Relaxed structures from a DFT study of Si on W's site paired with one W vacancy in W5Si3 (I4/mcm)

They can include metastable forms and reference structures, such as a clean host or a free molecule. Learned potentials proposed many of the starting structures, and made any amorphous part.

A periodic cell (Si49W78), relaxed in r2SCAN:
127
Lattice="9.6182 -9.6182 0 -9.6182 -9.6182 0 9.6182 0 -9.881" pbc="T T T"
W 10.338 -17.093 -9.875
Si 7.993 -16.048 -9.873
W 12.27 -15.166 -9.867
W 6.955 -13.701 -9.872
W 13.709 -12.279 -9.88
W 2.148 -10.374 -9.869
W 5.548 -6.965 -9.878
Si 11.219 -3.207 -9.864
Si 6.403 -11.23 -9.783
Si 3.202 -8.02 -9.848
Si 9.631 -9.614 -8.659
W 14.435 -9.625 -8.684
Si 4.814 -4.806 -8.654
Si 4.809 -14.434 -8.644
W 9.607 -14.421 -8.648
Si -0.013 -9.638 -8.646
W 9.604 -4.82 -8.649
W 4.809 -9.601 -8.445
W 2.649 -13.744 -7.462
Si 6.419 -17.631 -7.404
W 8.88 -17.089 -7.406
W 6.942 -15.153 -7.394
W 12.279 -13.699 -7.409
Si 7.983 -12.801 -7.385
W 0.755 -11.78 -7.38
W 10.348 -11.771 -7.42
Si 12.818 -11.228 -7.418
W 7.486 -10.309 -7.441
W 2.142 -8.888 -7.444
W 11.783 -8.891 -7.416
W 8.853 -7.474 -7.421
W 4.111 -6.961 -7.433
W 13.71 -6.967 -7.424
Si 1.609 -6.419 -7.411
Si 11.22 -6.448 -7.413
W 6.954 -5.559 -7.407
Si 8.007 -3.199 -7.422
W 5.537 -2.655 -7.416
W 7.461 -0.737 -7.415
W 5.454 -12.274 -7.336
Si 3.205 -11.177 -7.298
Si 6.359 -8.07 -7.162
Si 4.756 -14.386 -6.16
W 9.616 -14.428 -6.182
Si -0.009 -9.628 -6.176
Si 9.646 -9.614 -6.182
W 14.429 -9.623 -6.171
Si 4.808 -4.798 -6.178
W 9.626 -4.811 -6.177
Si 6.462 -11.127 -5.173
Si 3.262 -8.082 -5.194
W 6.958 -13.659 -4.954
W 8.922 -11.759 -4.954
Si 4.241 -11.739 -5.028
Si 3.208 -17.619 -4.932
W 5.54 -16.567 -4.934
Si 7.997 -16.037 -4.938
W 2.658 -15.144 -4.939
Si 1.705 -12.826 -4.943
W -0.714 -11.79 -4.938
Si -3.186 -11.227 -4.933
W 2.155 -10.352 -4.937
W 11.787 -10.348 -4.931
W -2.157 -8.889 -4.929
W 7.503 -8.877 -4.923
W 0.755 -7.477 -4.949
W 10.338 -7.483 -4.942
W 5.516 -6.961 -4.917
Si 8.012 -6.406 -4.948
W 2.665 -5.57 -4.949
W 6.954 -4.085 -4.943
Si 1.628 -3.205 -4.936
W 4.092 -2.649 -4.932
W 4.828 -9.572 -3.871
W 0.009 -14.426 -3.701
Si 4.754 -14.358 -3.736
W -4.808 -9.624 -3.659
Si 0.012 -9.627 -3.707
Si 9.638 -9.623 -3.697
W -0.005 -4.806 -3.716
Si 4.803 -4.803 -3.701
W 5.474 -12.269 -2.557
W 2.163 -18.516 -2.458
W 4.1 -16.581 -2.458
Si 1.614 -16.064 -2.47
Si -1.61 -12.807 -2.456
Si 7.978 -12.808 -2.517
W -4.085 -12.271 -2.461
W 0.752 -11.781 -2.488
Si 3.188 -11.214 -2.46
W 7.468 -10.35 -2.482
W -2.152 -10.348 -2.46
W 2.156 -8.851 -2.473
Si 6.422 -8.001 -2.494
W -0.736 -7.467 -2.482
W 8.89 -7.468 -2.457
W 4.064 -6.953 -2.466
Si 1.599 -6.41 -2.495
W -2.682 -5.532 -2.498
W 6.964 -5.525 -2.469
W 2.657 -4.081 -2.477
W 0.726 -2.158 -2.463
W 2.653 -13.741 -2.426
Si -3.2 -8.013 -2.437
Si 3.2 -1.61 -2.422
W 4.813 -9.609 -1.327
W -0.005 -14.435 -1.232
Si 4.814 -14.428 -1.248
Si 0.003 -9.625 -1.246
Si 9.618 -9.625 -1.233
W -0.014 -4.804 -1.245
Si 4.808 -4.81 -1.234
W -4.8 -9.627 -1.12
Si 6.409 -11.237 -0.08
Si 1.615 -12.812 -0.006
W -5.548 -12.286 -0.006
W -0.738 -11.771 0
W 2.157 -10.347 -0.027
W -2.151 -8.878 -0.009
W 7.46 -8.904 -0.007
Si 3.197 -8.013 -0.028
W 0.72 -7.469 -0.008
W 5.527 -6.967 -0.019
Si -1.62 -6.418 -0.004
W 2.647 -5.546 -0.019
W -2.666 -4.08 -0.013
W -0.739 -2.159 -0.007

A periodic cell (Si49W78), relaxed in r2SCAN:
127
Lattice="9.6182 -9.6182 0 -9.6182 -9.6182 0 9.6182 0 -9.881" pbc="T T T"
W 13.712 -12.281 -9.864
Si 6.42 -11.243 -9.858
W 2.15 -10.345 -9.874
W 17.085 -8.895 -9.872
W 5.532 -6.958 -9.878
Si 8.007 -6.414 -9.854
W 8.865 -2.158 -9.878
Si 12.818 -8.014 -9.849
Si 11.222 -3.202 -9.838
W 9.609 -14.421 -8.686
W 4.817 -9.604 -8.658
Si 9.623 -9.63 -8.654
Si 4.802 -4.806 -8.656
Si 4.819 -14.427 -8.639
Si -0.004 -9.623 -8.645
W 14.436 -9.621 -8.639
W 9.618 -4.827 -8.467
W 2.635 -13.762 -7.479
Si 3.181 -11.224 -7.486
Si 6.427 -17.624 -7.403
W 8.886 -17.08 -7.418
W 6.945 -15.147 -7.398
W 12.273 -13.697 -7.42
Si 7.983 -12.807 -7.397
W 0.737 -11.783 -7.406
W 10.351 -11.783 -7.432
Si 12.817 -11.23 -7.42
W 7.473 -10.342 -7.409
W 2.154 -8.871 -7.422
W 11.765 -8.862 -7.399
Si 6.427 -8 -7.408
W 8.91 -7.472 -7.444
W 4.083 -6.953 -7.414
W 13.681 -6.957 -7.416
Si 1.605 -6.413 -7.426
W 6.961 -5.508 -7.438
W 5.568 -2.669 -7.403
W 7.48 -0.761 -7.404
W 5.452 -12.27 -7.299
Si 8.087 -3.266 -7.184
Si 11.151 -6.372 -7.149
Si 4.756 -14.386 -6.154
W 9.621 -14.427 -6.178
Si 0.018 -9.615 -6.174
W 4.807 -9.603 -6.187
Si 9.625 -9.637 -6.18
W 14.433 -9.628 -6.173
Si 4.797 -4.809 -6.18
Si 8.078 -6.349 -5.195
Si 1.604 -12.88 -5.139
W 7.483 -8.855 -4.952
W 5.568 -6.945 -4.95
W 5.548 -16.566 -4.946
Si 8.004 -16.033 -4.937
W 2.653 -15.156 -4.907
W 6.974 -13.683 -4.936
Si 4.181 -11.879 -4.945
W -0.696 -11.787 -4.924
W 8.948 -11.784 -4.934
Si -3.18 -11.231 -4.947
Si 6.508 -11.21 -4.94
W 2.162 -10.376 -4.943
W 11.774 -10.348 -4.944
W -2.144 -8.889 -4.942
Si 3.191 -8 -4.94
Si 12.827 -8.007 -4.95
W 0.721 -7.463 -4.936
W 10.313 -7.489 -4.92
W 2.653 -5.537 -4.934
W 6.964 -4.104 -4.928
Si 1.63 -3.207 -4.936
W 4.096 -2.661 -4.944
W -0.001 -14.434 -3.886
Si 4.767 -14.382 -3.729
W -4.805 -9.626 -3.702
Si 0.023 -9.621 -3.705
W 4.804 -9.604 -3.708
Si 9.616 -9.63 -3.698
W 0.001 -4.809 -3.666
Si 4.805 -4.814 -3.703
W 5.452 -12.266 -2.587
W 2.154 -18.514 -2.48
W 4.098 -16.58 -2.467
Si 1.6 -16.051 -2.516
W 2.654 -13.715 -2.46
Si -1.6 -12.822 -2.51
Si 7.983 -12.809 -2.451
W -4.083 -12.281 -2.474
W 0.765 -11.782 -2.491
W -2.144 -10.353 -2.476
W 7.468 -10.341 -2.472
W 2.154 -8.863 -2.466
Si -3.187 -8.004 -2.475
Si 6.42 -8.007 -2.497
W -0.73 -7.463 -2.461
W 8.869 -7.47 -2.461
W 4.085 -6.956 -2.472
W -2.672 -5.524 -2.48
W 6.963 -5.549 -2.469
W 2.655 -4.086 -2.459
Si 3.192 -1.618 -2.463
Si 3.18 -11.208 -2.401
Si 1.603 -6.411 -2.429
W 0.725 -2.163 -2.448
W -0.003 -14.432 -1.338
Si 4.815 -14.418 -1.249
W -4.8 -9.624 -1.238
Si 0.002 -9.628 -1.241
W 4.819 -9.605 -1.23
Si 9.615 -9.623 -1.232
Si 4.811 -4.815 -1.233
W -0.006 -4.804 -1.135
W 0.718 -17.083 -0.009
Si -1.614 -16.036 -0.03
W 2.646 -15.153 -0.013
W -2.656 -13.705 -0.002
Si 1.609 -12.817 -0.046
W -5.526 -12.285 -0.016
W -0.733 -11.779 -0.01
Si 6.411 -11.232 -0.005
W 2.152 -10.347 -0.006
W -2.15 -8.895 -0.008
Si -6.427 -8.001 -0.025
W 0.739 -7.472 -0.009
W 5.534 -6.962 -0.002
W 2.65 -5.562 -0.009
W -2.66 -4.064 -0.011

A periodic cell (Si49W78), relaxed in r2SCAN:
127
Lattice="9.6182 -9.6182 0 -9.6182 -9.6182 0 9.6182 0 -9.881" pbc="T T T"
W 10.381 -17.087 -9.877
W 6.972 -13.713 -9.878
Si 6.426 -11.241 -9.854
Si 8.007 -6.435 -9.856
W 12.275 -5.548 -9.877
W 6.944 -4.1 -9.874
Si 11.228 -3.202 -9.864
Si 3.243 -8.016 -9.71
Si 4.806 -14.447 -8.652
Si 0.006 -9.623 -8.659
Si 9.634 -9.628 -8.655
W 14.432 -9.628 -8.688
W 9.648 -14.459 -8.646
Si 4.773 -4.934 -8.62
W 9.614 -4.814 -8.641
W 4.806 -9.691 -8.496
Si 6.434 -17.638 -7.425
W 8.915 -17.078 -7.427
W 6.958 -15.161 -7.411
W 2.66 -13.708 -7.411
W 12.282 -13.735 -7.425
Si 8.023 -12.829 -7.408
W 5.535 -12.314 -7.427
W 0.743 -11.771 -7.416
W 10.337 -11.765 -7.41
Si 12.824 -11.254 -7.425
W 7.502 -10.323 -7.42
W 2.116 -8.95 -7.408
W 11.784 -8.9 -7.423
Si 6.317 -7.976 -7.364
W 8.892 -7.489 -7.412
W 13.705 -6.984 -7.422
Si 1.746 -6.463 -7.376
Si 11.231 -6.433 -7.415
W 6.944 -5.571 -7.414
Si 7.993 -3.206 -7.413
W 5.531 -2.688 -7.417
W 7.463 -0.741 -7.423
Si 3.246 -11.242 -7.214
Si 4.811 -14.464 -6.178
W 9.635 -14.441 -6.176
Si -0.016 -9.621 -6.177
Si 9.65 -9.629 -6.177
W 14.43 -9.627 -6.183
Si 4.401 -8.929 -6.243
Si 4.762 -4.922 -6.21
W 9.618 -4.811 -6.176
Si 6.357 -11.174 -5.2
Si 1.619 -12.807 -4.953
Si 11.219 -12.783 -4.952
W 7.496 -8.926 -4.965
W 0.694 -7.461 -4.954
Si 8.001 -6.438 -4.975
W 6.941 -4.1 -4.956
Si 6.423 -1.622 -4.952
W 5.536 -16.597 -4.937
Si 7.995 -16.039 -4.936
W 2.657 -15.166 -4.943
W 6.958 -13.68 -4.948
W 4.113 -12.321 -4.944
W -0.732 -11.772 -4.946
W 8.854 -11.771 -4.929
W 2.155 -10.314 -4.945
W 11.782 -10.347 -4.938
W -2.158 -8.897 -4.94
Si 12.82 -8.019 -4.931
W 10.351 -7.476 -4.937
W 5.515 -6.96 -4.92
W 2.647 -5.452 -4.899
W 4.1 -2.671 -4.947
Si 3.098 -7.88 -4.675
W 4.813 -9.663 -3.9
W -0.003 -14.435 -3.707
Si 4.816 -14.443 -3.702
W -4.801 -9.625 -3.677
Si -0.008 -9.619 -3.706
Si 9.623 -9.624 -3.703
W -0.007 -4.802 -3.701
Si 4.813 -4.804 -3.703
Si 6.406 -8.018 -2.572
W 4.073 -16.59 -2.483
Si 1.613 -16.047 -2.46
W 2.659 -13.704 -2.479
Si -1.621 -12.822 -2.484
Si 7.995 -12.818 -2.469
W -4.084 -12.277 -2.458
W 5.54 -12.281 -2.47
W 0.729 -11.775 -2.483
Si 3.206 -11.236 -2.511
W -2.155 -10.349 -2.468
W 7.46 -10.347 -2.47
W -0.732 -7.473 -2.46
W 8.888 -7.472 -2.472
Si 1.609 -6.424 -2.471
W -2.652 -5.55 -2.483
W 6.963 -5.549 -2.463
W 0.725 -2.156 -2.474
Si 3.2 -1.614 -2.467
W 2.161 -18.508 -2.449
W 2.143 -8.904 -2.449
Si -3.202 -8.01 -2.427
W 4.085 -6.95 -2.416
W 2.653 -4.072 -2.444
W 4.817 -9.626 -1.321
W 0.001 -14.427 -1.238
Si 4.817 -14.439 -1.235
W -4.819 -9.628 -1.172
Si -0.003 -9.633 -1.235
Si 9.621 -9.619 -1.237
W -0.004 -4.815 -1.232
Si 4.817 -4.803 -1.228
Si -1.598 -16.056 -0.017
W 2.67 -15.152 -0.029
Si 1.623 -12.816 0.001
W -5.54 -12.285 0.001
W 4.101 -12.3 -0.002
W -0.72 -11.788 -0.018
Si 6.421 -11.239 -0.017
W -7.459 -10.36 -0.027
W 2.163 -10.364 -0.002
W -2.149 -8.904 -0.004
W 7.471 -8.896 -0.01
Si 3.202 -8.021 -0.017
W 0.729 -7.478 -0.003
W -4.074 -6.975 -0.043
W 5.552 -6.975 -0.003
W -0.732 -2.156 -0.001

A periodic cell (Si49W78), relaxed in r2SCAN:
127
Lattice="9.6182 -9.6182 0 -9.6182 -9.6182 0 9.6182 0 -9.881" pbc="T T T"
W 4.082 -12.267 -9.871
W 2.16 -10.345 -9.872
W 7.459 -8.89 -9.871
W 5.537 -6.968 -9.871
Si 8.004 -6.423 -9.868
Si 11.234 -3.193 -9.868
Si 6.409 -11.217 -9.804
Si 3.21 -8.018 -9.804
Si 4.811 -14.427 -8.651
W 9.619 -14.427 -8.652
Si 0 -9.616 -8.651
Si 9.619 -9.62 -8.651
W 14.428 -9.617 -8.748
Si 4.808 -4.808 -8.651
W 9.619 -4.808 -8.65
W 4.81 -9.618 -8.4
Si 6.415 -17.63 -7.457
Si 12.822 -11.223 -7.457
W 8.885 -17.084 -7.417
W 6.961 -15.16 -7.417
W 2.663 -13.704 -7.418
W 12.276 -13.693 -7.417
Si 8.012 -12.82 -7.381
W 5.546 -12.287 -7.409
W 0.723 -11.764 -7.418
W 10.352 -11.769 -7.416
W 7.478 -10.354 -7.409
W 2.141 -8.882 -7.409
W 11.779 -8.896 -7.426
W 8.896 -7.471 -7.418
W 13.706 -6.969 -7.426
W 4.074 -6.949 -7.409
Si 1.607 -6.416 -7.381
Si 11.237 -6.427 -7.425
W 6.956 -5.531 -7.418
Si 8 -3.19 -7.425
W 5.531 -2.648 -7.426
W 7.458 -0.721 -7.426
Si 3.207 -11.221 -7.312
Si 6.412 -8.015 -7.311
Si 4.815 -14.441 -6.181
W 9.619 -14.427 -6.176
Si -0.014 -9.612 -6.181
Si 9.633 -9.623 -6.181
W 14.428 -9.617 -6.205
Si 4.804 -4.794 -6.181
W 9.619 -4.808 -6.186
Si 4.806 -9.617 -5.881
Si 1.609 -12.818 -4.951
W 4.099 -12.264 -4.975
W 2.163 -10.328 -4.975
W 7.456 -8.906 -4.975
W 5.52 -6.971 -4.975
Si 8.011 -6.416 -4.951
Si 3.198 -17.625 -4.934
W 5.533 -16.593 -4.943
Si 8.003 -16.043 -4.946
W 2.664 -15.148 -4.943
W 6.952 -13.688 -4.941
Si 11.235 -12.811 -4.946
W -0.721 -11.763 -4.943
W 8.88 -11.76 -4.941
Si -3.198 -11.228 -4.934
W 11.785 -10.341 -4.943
W -2.166 -8.894 -4.943
W 0.739 -7.475 -4.941
W 10.34 -7.472 -4.943
W 2.667 -5.547 -4.941
W 6.955 -4.087 -4.943
W 4.086 -2.642 -4.943
Si 6.369 -11.177 -4.76
Si 3.249 -8.057 -4.757
W 0 -14.427 -3.71
Si 4.812 -14.434 -3.708
W -4.809 -9.617 -3.675
Si -0.007 -9.616 -3.707
Si 9.626 -9.62 -3.707
W 0.001 -4.809 -3.705
Si 4.807 -4.801 -3.707
Si 3.262 -11.165 -2.705
Si 6.357 -8.069 -2.704
W 2.157 -18.505 -2.46
W 4.079 -16.584 -2.46
Si 1.613 -16.039 -2.468
W 2.666 -13.674 -2.484
Si -1.612 -12.814 -2.468
Si 8.005 -12.814 -2.492
W -4.078 -12.27 -2.46
W 5.52 -12.264 -2.463
W 0.753 -11.761 -2.484
W -2.157 -10.348 -2.46
W 7.456 -10.328 -2.463
W 2.162 -8.907 -2.463
W -0.73 -7.469 -2.471
W 8.866 -7.474 -2.484
W 4.099 -6.971 -2.463
Si 1.613 -6.421 -2.491
W 6.953 -5.561 -2.484
W -2.66 -5.538 -2.471
W 2.661 -4.078 -2.471
W 0.73 -2.148 -2.471
Si -3.203 -8.011 -2.446
Si 3.203 -1.605 -2.446
W 4.809 -9.617 -1.427
W 0 -14.427 -1.245
Si 4.803 -14.432 -1.235
Si -0.006 -9.624 -1.235
Si 9.624 -9.611 -1.235
W 0 -4.808 -1.236
Si 4.816 -4.802 -1.235
W -4.809 -9.617 -1.145
W 0.73 -17.082 -0.004
Si -1.609 -16.036 -0.031
W 2.656 -15.156 -0.004
W -2.655 -13.697 -0.003
Si 1.61 -12.818 -0.03
W 4.067 -12.274 -0.011
W -0.729 -11.771 -0.004
Si 6.411 -11.219 -0.049
W 2.153 -10.36 -0.011
W 7.466 -8.875 -0.011
Si 3.208 -8.016 -0.049
W 0.731 -7.47 -0.01
W 5.552 -6.961 -0.011
W 2.662 -5.54 -0.011
W -2.661 -4.077 -0.011
W -0.731 -2.147 -0.011

A periodic cell (Si49W78), relaxed in r2SCAN:
127
Lattice="9.6182 -9.6182 0 -9.6182 -9.6182 0 9.6182 0 -9.881" pbc="T T T"
W 10.344 -17.1 -9.872
W 12.27 -15.169 -9.862
W 6.939 -13.716 -9.853
W 13.715 -12.282 -9.868
W 8.886 -11.774 -9.871
W 2.158 -10.371 -9.865
W 17.09 -8.899 -9.872
Si 12.811 -8.001 -9.861
W 5.542 -6.963 -9.871
W 15.137 -6.941 -9.867
Si 7.994 -16.05 -9.841
Si 6.441 -11.236 -9.843
Si 11.266 -3.215 -9.799
W 4.81 -9.625 -8.653
Si 9.625 -9.611 -8.651
Si 4.686 -14.358 -8.597
W 9.617 -14.424 -8.64
Si 0.013 -9.65 -8.64
W 14.439 -9.615 -8.647
Si 4.811 -4.813 -8.649
W 9.633 -4.781 -8.644
Si 3.155 -11.334 -7.5
Si 6.425 -17.616 -7.404
W 8.881 -17.093 -7.41
W 6.918 -15.148 -7.4
W 12.275 -13.694 -7.411
Si 7.976 -12.806 -7.396
W 0.707 -11.818 -7.384
W 10.356 -11.768 -7.422
Si 12.809 -11.212 -7.418
W 7.495 -10.319 -7.412
W 2.17 -8.9 -7.419
W 11.766 -8.844 -7.406
Si 6.447 -8.003 -7.423
W 8.958 -7.439 -7.417
W 4.093 -6.959 -7.414
W 13.702 -6.93 -7.399
Si 1.614 -6.434 -7.413
Si 11.324 -6.246 -7.401
W 6.974 -5.533 -7.415
Si 7.976 -3.196 -7.421
W 5.518 -2.654 -7.409
W 7.485 -0.744 -7.415
W 5.458 -12.258 -7.329
W 9.625 -14.431 -6.176
Si 4.61 -14.309 -6.174
Si 0.028 -9.648 -6.177
W 4.809 -9.603 -6.19
Si 9.628 -9.617 -6.18
W 14.436 -9.619 -6.183
Si 4.812 -4.811 -6.179
W 9.637 -4.771 -6.172
W 5.532 -16.546 -4.953
Si 8.003 -16.045 -4.959
W 6.957 -13.714 -4.967
Si 1.71 -12.853 -4.967
Si 4.188 -11.924 -5.003
Si 6.5 -11.235 -4.966
W 2.178 -10.396 -4.968
Si 8.017 -6.417 -4.956
W 2.639 -15.172 -4.859
W -0.722 -11.787 -4.915
W 8.943 -11.779 -4.949
Si -3.18 -11.229 -4.943
W 11.776 -10.346 -4.949
W -2.142 -8.888 -4.948
W 7.473 -8.888 -4.931
Si 3.188 -8.01 -4.938
Si 12.818 -8.003 -4.95
W 0.732 -7.48 -4.947
W 10.323 -7.494 -4.931
W 5.548 -6.961 -4.948
W 2.662 -5.533 -4.945
W 6.959 -4.091 -4.944
Si 1.628 -3.202 -4.942
W 4.094 -2.652 -4.945
W -0.013 -14.429 -3.693
Si 4.746 -14.393 -3.728
W -4.804 -9.621 -3.708
Si 0.025 -9.632 -3.714
W 4.808 -9.619 -3.713
Si 9.626 -9.632 -3.698
W 0.001 -4.815 -3.706
Si 4.814 -4.81 -3.707
W 5.436 -12.275 -2.616
W 2.155 -18.516 -2.472
Si 1.605 -16.066 -2.476
Si 7.966 -12.802 -2.518
W -4.078 -12.274 -2.485
W 0.749 -11.791 -2.505
W -2.143 -10.341 -2.468
W 7.467 -10.34 -2.48
W 2.159 -8.879 -2.478
Si -3.186 -7.996 -2.505
Si 6.418 -8.002 -2.457
W -0.725 -7.47 -2.483
W 8.88 -7.479 -2.45
W 4.086 -6.963 -2.489
Si 1.618 -6.418 -2.451
W -2.676 -5.529 -2.491
W 6.961 -5.533 -2.466
W 2.663 -4.074 -2.493
Si 3.198 -1.609 -2.464
W 4.096 -16.59 -2.449
W 2.641 -13.745 -2.401
Si -1.615 -12.809 -2.44
Si 3.172 -11.231 -2.4
W 0.733 -2.167 -2.45
W -0.016 -14.442 -1.224
Si 4.816 -14.425 -1.248
W -4.785 -9.614 -1.24
Si 0.008 -9.631 -1.245
W 4.815 -9.613 -1.237
Si 9.621 -9.63 -1.23
W -0.008 -4.788 -1.242
Si 4.817 -4.82 -1.23
W -5.485 -12.277 -0.062
W 2.665 -5.534 -0.055
Si 1.614 -12.813 -0.003
Si 6.416 -11.24 -0.036
W 2.151 -10.343 -0.003
W -2.145 -8.885 -0.015
Si -6.423 -8.018 -0.014
W 0.723 -7.467 -0.016
Si -1.604 -6.415 -0.009
W -2.664 -4.088 -0.013
W -0.739 -2.16 -0.025

A periodic cell (Si49W78), relaxed in r2SCAN:
127
Lattice="9.6182 -9.6182 0 -9.6182 -9.6182 0 9.6182 0 -9.881" pbc="T T T"
W 13.681 -12.287 -9.878
W 8.872 -11.791 -9.868
W 17.069 -8.895 -9.875
W 15.154 -6.958 -9.872
W 12.299 -5.527 -9.865
W 6.973 -4.091 -9.873
Si 11.239 -3.194 -9.872
Si 6.411 -11.27 -9.834
Si 3.229 -8.036 -9.835
W 9.609 -14.438 -8.651
Si -0.036 -9.623 -8.67
W 14.427 -9.631 -8.693
Si 4.823 -4.814 -8.665
W 9.621 -4.819 -8.651
Si 4.86 -14.326 -8.625
Si 9.593 -9.645 -8.643
W 4.918 -9.685 -8.488
Si 3.059 -11.224 -7.683
W 2.065 -8.857 -7.487
W 4.122 -6.954 -7.463
Si 6.412 -17.627 -7.415
W 8.883 -17.096 -7.427
W 6.947 -15.154 -7.411
W 2.697 -13.67 -7.403
W 12.293 -13.704 -7.434
Si 7.886 -12.816 -7.415
W 0.662 -11.777 -7.422
W 10.332 -11.798 -7.436
Si 12.806 -11.227 -7.428
W 7.405 -10.378 -7.366
W 11.78 -8.882 -7.425
W 8.902 -7.481 -7.432
W 13.72 -6.93 -7.418
Si 1.616 -6.412 -7.384
Si 11.255 -6.415 -7.422
W 6.971 -5.546 -7.411
Si 7.988 -3.208 -7.417
W 5.526 -2.655 -7.428
W 7.452 -0.735 -7.414
Si 6.446 -8.035 -7.272
W 9.611 -14.418 -6.179
Si 4.817 -14.254 -6.18
W 4.885 -11.61 -6.22
Si -0.006 -9.635 -6.183
Si 9.635 -9.638 -6.192
W 14.433 -9.622 -6.186
Si 4.277 -9.169 -6.218
Si 4.814 -4.813 -6.188
W 9.643 -4.798 -6.185
Si 3.218 -17.617 -4.958
W 2.683 -15.141 -4.957
W 6.946 -13.678 -4.968
Si 1.739 -12.791 -4.953
W 2.219 -10.327 -5.03
W 11.798 -10.345 -4.952
W 10.36 -7.473 -4.954
W 5.483 -7.003 -4.966
Si 8.009 -6.412 -4.975
W 2.661 -5.51 -4.961
W 5.531 -16.549 -4.946
Si 7.99 -16.033 -4.943
W -0.707 -11.792 -4.936
W 8.995 -11.783 -4.942
Si -3.177 -11.231 -4.94
W -2.156 -8.887 -4.944
W 7.545 -8.858 -4.94
W 0.692 -7.487 -4.944
W 6.955 -4.093 -4.95
Si 1.648 -3.203 -4.946
W 4.104 -2.652 -4.943
Si 6.614 -11.227 -4.669
Si 3.082 -7.914 -4.594
W 4.787 -9.693 -3.911
W 0.025 -14.43 -3.718
Si 4.776 -14.329 -3.739
W -4.799 -9.628 -3.68
Si 0.021 -9.644 -3.718
Si 9.657 -9.619 -3.709
W 0.017 -4.829 -3.708
Si 4.815 -4.822 -3.713
Si 3.237 -11.261 -2.601
Si 6.407 -8.042 -2.553
W 2.178 -18.513 -2.501
W 4.105 -16.575 -2.482
Si 1.628 -16.06 -2.492
W 2.669 -13.735 -2.457
Si -1.593 -12.827 -2.471
Si 8.015 -12.814 -2.496
W -4.053 -12.289 -2.494
W 0.768 -11.782 -2.5
W -2.144 -10.362 -2.466
Si -3.187 -8.009 -2.474
W -0.723 -7.481 -2.466
W 8.896 -7.468 -2.474
W 6.967 -5.568 -2.502
W -2.662 -5.529 -2.491
W 2.661 -4.09 -2.483
W 0.748 -2.158 -2.458
W 5.539 -12.31 -2.404
W 7.509 -10.33 -2.441
W 2.137 -8.928 -2.421
W 4.108 -6.96 -2.431
Si 1.629 -6.439 -2.44
Si 3.216 -1.629 -2.442
W 4.805 -9.633 -1.315
Si 4.817 -14.453 -1.242
W 0.004 -14.443 -1.247
W -4.795 -9.629 -1.186
Si -0.01 -9.649 -1.23
Si 9.629 -9.609 -1.246
W 0.007 -4.814 -1.239
Si 4.824 -4.82 -1.237
W -5.526 -12.309 -0.079
W 0.727 -17.081 -0.035
Si -1.612 -16.062 -0.003
W 2.657 -15.179 -0.005
W -2.65 -13.745 -0.031
Si 1.604 -12.832 -0.023
Si 6.417 -11.247 -0.048
W 2.154 -10.373 -0.004
W -7.483 -10.329 -0.043
W -2.145 -8.898 -0.015
Si 3.199 -8.008 -0.006
W 0.733 -7.484 0
W -4.067 -6.981 -0.008
Si -1.608 -6.431 -0.014
W -0.731 -2.158 -0.022
